Relaxed crystal structures

CrS (Cccm), relaxed in r2SCAN+rVV10:
{"group": "Cccm", "cell": {"a": 4.12, "b": 5.612, "c": 6.559}, "sites": [["Cr", "4e", 0.25, 0.25, 0], ["S", "4a", 0, 0, 0.25]]}

CrS (Fm-3m), relaxed in r2SCAN+rVV10:
{"group": "Fm-3m", "cell": {"a": 5.03}, "sites": [["Cr", "4a", 0, 0, 0], ["S", "4b", 0.5, 0.5, 0.5]]}

CrS (Cmcm), relaxed in r2SCAN+rVV10:
{"group": "Cmcm", "cell": {"a": 4.681, "b": 6.245, "c": 4.673}, "sites": [["Cr", "4c", 0, 0.1501, 0.25], ["S", "4c", 0, 0.746, 0.25]]}

CrS (I4/m), relaxed in r2SCAN+rVV10:
{"group": "I4/m", "cell": {"a": 8.968, "c": 3.391}, "sites": [["Cr", "8h", 0.1083, 0.1958, 0], ["S", "8h", 0.2563, 0.0733, 0.5]]}

CrS (R-3), relaxed in r2SCAN+rVV10:
{"group": "R-3", "cell": {"a": 15.452, "c": 3.301}, "sites": [["Cr", "18f", 0.2189, 0.1531, 0.996], ["S", "18f", 0.2498, 0.0579, 0.4914]]}

CrS (I4/m), relaxed in HSE06+D3:
{"group": "I4/m", "cell": {"a": 9.339, "c": 3.368}, "sites": [["Cr", "8h", 0.0993, 0.1963, 0], ["S", "8h", 0.2507, 0.0787, 0.5]]}

Cr3Ga (R-3m), relaxed in r2SCAN+rVV10:
{"group": "R-3m", "cell": {"a": 4.194, "c": 20.616}, "sites": [["Ga", "6c", 0, 0, 0.0643], ["Cr", "6c", 0, 0, 0.1907], ["Cr", "6c", 0, 0, 0.3164], ["Cr", "6c", 0, 0, 0.4401]]}

CrGa (Fd-3m), relaxed in HSE06+D3:
{"group": "Fd-3m", "origin": 1, "cell": {"a": 6.173}, "sites": [["Ga", "8a", 0, 0, 0], ["Cr", "8b", 0.5, 0.5, 0.5]]}

Cr2S (Fm-3m), relaxed in r2SCAN:
{"group": "Fm-3m", "cell": {"a": 5.753}, "sites": [["S", "4a", 0, 0, 0], ["Cr", "8c", 0.25, 0.25, 0.25]]}

CrS (R3m), relaxed in r2SCAN:
{"group": "R3m", "cell": {"a": 10.351, "c": 3.279}, "sites": [["Cr", "9b", 0.9127, 0.0873, 0.49], ["S", "9b", 0.1112, 0.8888, 0.0042]]}

Cr5Ga (C2/m), relaxed in HSE06+D3:
{"group": "C2/m", "cell": {"a": 9.014, "b": 4.24, "c": 5.199, "beta": 125.53}, "sites": [["Ga", "2a", 0, 0, 0], ["Cr", "2c", 0, 0, 0.5], ["Cr", "4i", 0.3295, 0, 0.658], ["Cr", "4i", 0.336, 0, 0.1661]]}

Cr5Ga (C2/m), relaxed in r2SCAN+rVV10:
{"group": "C2/m", "cell": {"a": 8.871, "b": 4.173, "c": 5.135, "beta": 125.34}, "sites": [["Ga", "2a", 0, 0, 0], ["Cr", "2c", 0, 0, 0.5], ["Cr", "4i", 0.3262, 0, 0.653], ["Cr", "4i", 0.3393, 0, 0.1653]]}
